Relaxed structures from a DFT study of CH2C(C)CO adsorbed on Ru(10-15)

They can include metastable forms and reference structures, such as a clean host or a free molecule. Learned potentials proposed many of the starting structures, and made any amorphous part.

A slab (C4H2ORu80), relaxed in rev-vdW-DF2 with the first 40 atoms held:
87
Lattice="12.5651 0 0 -1.1695 10.7792 0 0 0 22.5" pbc="T T F"
Ru 6.883 0.747 6
Ru 6.591 3.442 6
Ru 6.299 6.136 6
Ru 6.006 8.831 6
Ru 0.308 0.034 6.134
Ru 0.016 2.728 6.134
Ru -0.276 5.423 6.134
Ru -0.569 8.118 6.134
Ru 4.544 1.856 6.804
Ru 4.252 4.551 6.804
Ru 3.96 7.246 6.804
Ru 3.667 9.941 6.804
Ru 10.535 1.143 6.937
Ru 10.242 3.838 6.937
Ru 9.95 6.533 6.937
Ru 9.657 9.227 6.937
Ru 2.498 0.271 7.607
Ru 2.205 2.966 7.607
Ru 1.913 5.661 7.607
Ru 1.621 8.355 7.607
Ru 8.196 2.252 7.741
Ru 7.903 4.947 7.741
Ru 7.611 7.642 7.741
Ru 7.318 10.337 7.741
Ru 0.159 1.381 8.411
Ru -0.134 4.075 8.411
Ru -0.426 6.77 8.411
Ru -0.718 9.465 8.411
Ru 6.149 0.667 8.544
Ru 5.857 3.362 8.544
Ru 5.564 6.057 8.544
Ru 5.272 8.752 8.544
Ru 10.385 2.49 9.214
Ru 10.092 5.185 9.214
Ru 9.8 7.88 9.214
Ru 9.508 10.574 9.214
Ru 3.81 1.777 9.348
Ru 3.518 4.471 9.348
Ru 3.225 7.166 9.348
Ru 2.933 9.861 9.348
Ru 8.342 0.908 10.015
Ru 8.056 3.601 10.008
Ru 7.756 6.294 10.011
Ru 7.448 8.987 9.995
Ru 1.766 0.192 10.116
Ru 1.475 2.889 10.114
Ru 1.188 5.582 10.117
Ru 0.888 8.281 10.121
Ru 5.994 2.022 10.796
Ru 5.701 4.702 10.799
Ru 5.424 7.414 10.806
Ru 5.131 10.095 10.804
Ru 11.978 1.285 10.95
Ru 11.679 3.993 10.939
Ru 11.38 6.687 10.936
Ru 11.117 9.376 10.943
Ru 3.929 0.427 11.649
Ru 3.64 3.128 11.636
Ru 3.351 5.811 11.645
Ru 3.053 8.508 11.638
Ru 9.628 2.408 11.741
Ru 9.338 5.106 11.734
Ru 9.08 7.742 11.741
Ru 8.774 10.557 11.723
Ru 1.586 1.543 12.335
Ru 1.28 4.229 12.327
Ru 1.002 6.922 12.334
Ru 0.729 9.645 12.343
Ru 7.523 0.854 12.476
Ru 7.265 3.515 12.472
Ru 6.948 6.174 12.476
Ru 6.665 8.909 12.597
Ru 11.892 2.664 13.093
Ru 11.595 5.332 13.096
Ru 11.376 8.009 13.146
Ru 12.21 0 13.154
Ru 5.311 1.945 13.232
Ru 5.024 4.632 13.238
Ru 4.732 7.327 13.236
C 8.607 9.124 13.17
Ru 4.441 10.027 13.234
C 9.538 9.303 14.273
C 10.217 8.045 14.769
H 10.182 0.534 14.887
C 9.822 10.575 14.9
O 10.111 7.445 15.806
H 10.418 10.549 15.819

A slab (C4H2ORu80), relaxed in rev-vdW-DF2 with the first 40 atoms held:
87
Lattice="12.5651 0 0 -1.1695 10.7792 0 0 0 22.5" pbc="T T F"
Ru 6.883 0.747 6
Ru 6.591 3.442 6
Ru 6.299 6.136 6
Ru 6.006 8.831 6
Ru 0.308 0.034 6.134
Ru 0.016 2.728 6.134
Ru -0.276 5.423 6.134
Ru -0.569 8.118 6.134
Ru 4.544 1.856 6.804
Ru 4.252 4.551 6.804
Ru 3.96 7.246 6.804
Ru 3.667 9.941 6.804
Ru 10.535 1.143 6.937
Ru 10.242 3.838 6.937
Ru 9.95 6.533 6.937
Ru 9.657 9.227 6.937
Ru 2.498 0.271 7.607
Ru 2.205 2.966 7.607
Ru 1.913 5.661 7.607
Ru 1.621 8.355 7.607
Ru 8.196 2.252 7.741
Ru 7.903 4.947 7.741
Ru 7.611 7.642 7.741
Ru 7.318 10.337 7.741
Ru 0.159 1.381 8.411
Ru -0.134 4.075 8.411
Ru -0.426 6.77 8.411
Ru -0.718 9.465 8.411
Ru 6.149 0.667 8.544
Ru 5.857 3.362 8.544
Ru 5.564 6.057 8.544
Ru 5.272 8.752 8.544
Ru 10.385 2.49 9.214
Ru 10.092 5.185 9.214
Ru 9.8 7.88 9.214
Ru 9.508 10.574 9.214
Ru 3.81 1.777 9.348
Ru 3.518 4.471 9.348
Ru 3.225 7.166 9.348
Ru 2.933 9.861 9.348
Ru 8.353 0.899 10.023
Ru 8.062 3.598 10.024
Ru 7.75 6.288 10.018
Ru 7.445 8.991 9.995
Ru 1.77 0.194 10.104
Ru 1.472 2.891 10.114
Ru 1.182 5.576 10.11
Ru 0.889 8.273 10.11
Ru 5.992 2.018 10.802
Ru 5.693 4.706 10.784
Ru 5.415 7.401 10.804
Ru 5.12 10.113 10.794
Ru 11.68 3.998 10.948
Ru 11.404 6.706 10.937
Ru 11.12 9.388 10.946
Ru 11.957 1.296 10.954
Ru 3.922 0.438 11.631
Ru 3.639 3.123 11.642
Ru 3.341 5.808 11.633
Ru 3.052 8.514 11.629
Ru 9.625 2.387 11.742
Ru 9.077 7.779 11.718
Ru 9.31 5.065 11.778
Ru 8.767 10.51 11.818
Ru 1.58 1.541 12.32
Ru 1.278 4.237 12.333
Ru 1.017 6.902 12.346
Ru 0.754 9.629 12.325
Ru 7.516 0.861 12.484
Ru 7.238 3.488 12.473
Ru 6.953 6.219 12.575
Ru 6.563 8.905 12.579
Ru 11.91 2.654 13.095
Ru 11.601 5.362 13.105
Ru 11.482 8.101 13.112
Ru 11.09 10.773 13.112
Ru 5.291 1.945 13.239
Ru 5.018 4.64 13.23
Ru 4.679 7.321 13.239
C 8.427 9.062 13.228
Ru 4.4 10.039 13.237
C 8.679 6.658 13.626
O 9.492 5.613 13.887
C 9.109 8.023 13.995
C 10.272 8.266 14.838
H 10.288 9.258 15.313
H 10.537 7.46 15.534

A slab (C4H2ORu80), relaxed in rev-vdW-DF2 with the first 40 atoms held:
87
Lattice="12.5651 0 0 -1.1695 10.7792 0 0 0 22.5" pbc="T T F"
Ru 6.883 0.747 6
Ru 6.591 3.442 6
Ru 6.299 6.136 6
Ru 6.006 8.831 6
Ru 0.308 0.034 6.134
Ru 0.016 2.728 6.134
Ru -0.276 5.423 6.134
Ru -0.569 8.118 6.134
Ru 4.544 1.856 6.804
Ru 4.252 4.551 6.804
Ru 3.96 7.246 6.804
Ru 3.667 9.941 6.804
Ru 10.535 1.143 6.937
Ru 10.242 3.838 6.937
Ru 9.95 6.533 6.937
Ru 9.657 9.227 6.937
Ru 2.498 0.271 7.607
Ru 2.205 2.966 7.607
Ru 1.913 5.661 7.607
Ru 1.621 8.355 7.607
Ru 8.196 2.252 7.741
Ru 7.903 4.947 7.741
Ru 7.611 7.642 7.741
Ru 7.318 10.337 7.741
Ru 0.159 1.381 8.411
Ru -0.134 4.075 8.411
Ru -0.426 6.77 8.411
Ru -0.718 9.465 8.411
Ru 6.149 0.667 8.544
Ru 5.857 3.362 8.544
Ru 5.564 6.057 8.544
Ru 5.272 8.752 8.544
Ru 10.385 2.49 9.214
Ru 10.092 5.185 9.214
Ru 9.8 7.88 9.214
Ru 9.508 10.574 9.214
Ru 3.81 1.777 9.348
Ru 3.518 4.471 9.348
Ru 3.225 7.166 9.348
Ru 2.933 9.861 9.348
Ru 8.339 0.907 10.006
Ru 8.037 3.583 10.015
Ru 7.773 6.3 10.029
Ru 7.472 8.99 10.008
Ru 1.774 0.185 10.107
Ru 1.48 2.883 10.121
Ru 1.188 5.574 10.116
Ru 0.888 8.28 10.108
Ru 5.979 1.996 10.756
Ru 5.717 4.711 10.799
Ru 5.409 7.425 10.796
Ru 5.131 10.099 10.796
Ru 11.988 1.306 10.938
Ru 11.696 4.022 10.929
Ru 11.393 6.687 10.948
Ru 11.087 9.394 10.945
Ru 3.932 0.421 11.646
Ru 3.346 5.824 11.633
Ru 3.053 8.514 11.64
Ru 3.639 3.136 11.653
Ru 9.059 7.821 11.721
Ru 8.751 10.492 11.736
Ru 9.636 2.387 11.815
Ru 9.346 5.098 11.772
Ru 1.659 1.5 12.315
Ru 1.305 4.226 12.345
Ru 1.015 6.923 12.325
Ru 0.684 9.625 12.327
Ru 7.539 0.839 12.472
Ru 7.223 3.536 12.536
Ru 6.935 6.256 12.496
Ru 6.673 8.937 12.467
Ru 11.923 2.63 13.105
Ru 11.677 5.425 13.138
Ru 11.331 8.052 13.095
Ru 11.034 10.769 13.09
Ru 5.307 1.942 13.214
Ru 4.683 7.371 13.233
Ru 4.436 10.04 13.226
Ru 4.962 4.635 13.25
C 10.187 3.525 13.401
C 8.127 4.776 13.891
C 9.57 4.603 14.11
O 7.461 5.724 14.487
C 10.433 5.504 14.88
H 9.953 6.426 15.23
H 11.069 5.029 15.639

A slab (C4H2ORu80), relaxed in rev-vdW-DF2 with the first 40 atoms held:
87
Lattice="12.5651 0 0 -1.1695 10.7792 0 0 0 22.5" pbc="T T F"
Ru 6.883 0.747 6
Ru 6.591 3.442 6
Ru 6.299 6.136 6
Ru 6.006 8.831 6
Ru 0.308 0.034 6.134
Ru 0.016 2.728 6.134
Ru -0.276 5.423 6.134
Ru -0.569 8.118 6.134
Ru 4.544 1.856 6.804
Ru 4.252 4.551 6.804
Ru 3.96 7.246 6.804
Ru 3.667 9.941 6.804
Ru 10.535 1.143 6.937
Ru 10.242 3.838 6.937
Ru 9.95 6.533 6.937
Ru 9.657 9.227 6.937
Ru 2.498 0.271 7.607
Ru 2.205 2.966 7.607
Ru 1.913 5.661 7.607
Ru 1.621 8.355 7.607
Ru 8.196 2.252 7.741
Ru 7.903 4.947 7.741
Ru 7.611 7.642 7.741
Ru 7.318 10.337 7.741
Ru 0.159 1.381 8.411
Ru -0.134 4.075 8.411
Ru -0.426 6.77 8.411
Ru -0.718 9.465 8.411
Ru 6.149 0.667 8.544
Ru 5.857 3.362 8.544
Ru 5.564 6.057 8.544
Ru 5.272 8.752 8.544
Ru 10.385 2.49 9.214
Ru 10.092 5.185 9.214
Ru 9.8 7.88 9.214
Ru 9.508 10.574 9.214
Ru 3.81 1.777 9.348
Ru 3.518 4.471 9.348
Ru 3.225 7.166 9.348
Ru 2.933 9.861 9.348
Ru 8.346 0.895 10.006
Ru 8.056 3.605 10.008
Ru 7.753 6.292 10.002
Ru 7.466 8.986 10.017
Ru 1.77 0.184 10.124
Ru 1.473 2.891 10.111
Ru 1.18 5.563 10.116
Ru 0.898 8.264 10.114
Ru 5.994 2.029 10.799
Ru 5.712 4.708 10.796
Ru 5.413 7.406 10.798
Ru 5.133 10.099 10.794
Ru 11.978 1.322 10.936
Ru 11.395 6.701 10.944
Ru 11.12 9.384 10.921
Ru 11.673 3.984 10.962
Ru 3.921 0.435 11.643
Ru 3.63 3.124 11.638
Ru 3.345 5.817 11.642
Ru 3.05 8.51 11.634
Ru 9.607 2.421 11.711
Ru 9.334 5.109 11.734
Ru 9.049 7.771 11.786
Ru 8.769 10.494 11.857
Ru 1.616 1.569 12.322
Ru 1.247 4.213 12.347
Ru 1.053 6.888 12.32
Ru 0.773 9.561 12.334
Ru 7.497 0.858 12.465
Ru 7.26 3.536 12.47
Ru 6.945 6.199 12.476
Ru 6.629 8.949 12.537
Ru 11.844 2.618 13.145
Ru 11.612 5.393 13.093
Ru 11.313 8.033 13.112
Ru 11.112 10.776 13.062
Ru 5.296 1.957 13.229
Ru 5.014 4.643 13.226
Ru 4.694 7.31 13.235
Ru 4.381 10.047 13.233
C 9.563 9.029 13.335
C 10.594 0.427 14.067
C 8.693 9.945 14.068
O 10.442 1.6 14.546
C 7.363 9.546 14.534
H 7.36 8.594 15.083
H 6.826 10.33 15.086

A slab (C4H2ORu80), relaxed in rev-vdW-DF2 with the first 40 atoms held:
87
Lattice="12.5651 0 0 -1.1695 10.7792 0 0 0 22.5" pbc="T T F"
Ru 6.883 0.747 6
Ru 6.591 3.442 6
Ru 6.299 6.136 6
Ru 6.006 8.831 6
Ru 0.308 0.034 6.134
Ru 0.016 2.728 6.134
Ru -0.276 5.423 6.134
Ru -0.569 8.118 6.134
Ru 4.544 1.856 6.804
Ru 4.252 4.551 6.804
Ru 3.96 7.246 6.804
Ru 3.667 9.941 6.804
Ru 10.535 1.143 6.937
Ru 10.242 3.838 6.937
Ru 9.95 6.533 6.937
Ru 9.657 9.227 6.937
Ru 2.498 0.271 7.607
Ru 2.205 2.966 7.607
Ru 1.913 5.661 7.607
Ru 1.621 8.355 7.607
Ru 8.196 2.252 7.741
Ru 7.903 4.947 7.741
Ru 7.611 7.642 7.741
Ru 7.318 10.337 7.741
Ru 0.159 1.381 8.411
Ru -0.134 4.075 8.411
Ru -0.426 6.77 8.411
Ru -0.718 9.465 8.411
Ru 6.149 0.667 8.544
Ru 5.857 3.362 8.544
Ru 5.564 6.057 8.544
Ru 5.272 8.752 8.544
Ru 10.385 2.49 9.214
Ru 10.092 5.185 9.214
Ru 9.8 7.88 9.214
Ru 9.508 10.574 9.214
Ru 3.81 1.777 9.348
Ru 3.518 4.471 9.348
Ru 3.225 7.166 9.348
Ru 2.933 9.861 9.348
Ru 8.345 0.909 10.013
Ru 8.062 3.613 10.025
Ru 7.75 6.273 10.019
Ru 7.458 9.002 10.022
Ru 1.772 0.195 10.112
Ru 1.477 2.882 10.109
Ru 1.181 5.583 10.108
Ru 0.887 8.266 10.116
Ru 6.003 2.014 10.804
Ru 5.693 4.686 10.762
Ru 5.424 7.41 10.813
Ru 5.105 10.105 10.771
Ru 11.969 1.302 10.937
Ru 11.676 4.003 10.954
Ru 11.402 6.709 10.954
Ru 11.093 9.376 10.955
Ru 3.941 0.428 11.646
Ru 3.636 3.112 11.645
Ru 3.338 5.807 11.636
Ru 3.054 8.53 11.624
Ru 9.631 2.406 11.733
Ru 9.077 7.822 11.713
Ru 8.764 10.534 11.734
Ru 9.33 5.108 11.862
Ru 1.583 1.535 12.32
Ru 1.308 4.226 12.316
Ru 0.716 9.617 12.327
Ru 1.017 6.909 12.352
Ru 7.558 0.802 12.464
Ru 7.24 3.511 12.476
Ru 6.886 6.207 12.565
Ru 6.703 8.904 12.593
Ru 11.917 2.63 13.095
Ru 11.695 5.324 13.145
Ru 11.387 8.107 13.142
Ru 11.035 10.762 13.095
Ru 5.324 1.938 13.237
Ru 5.007 4.635 13.226
Ru 4.642 7.327 13.24
Ru 4.456 10.019 13.229
C 7.964 7.619 13.494
C 9.616 5.838 13.797
C 9.224 7.264 14.069
O 10.324 5.191 14.677
C 10.105 8.108 14.855
H 9.684 9.069 15.174
H 10.694 7.594 15.628
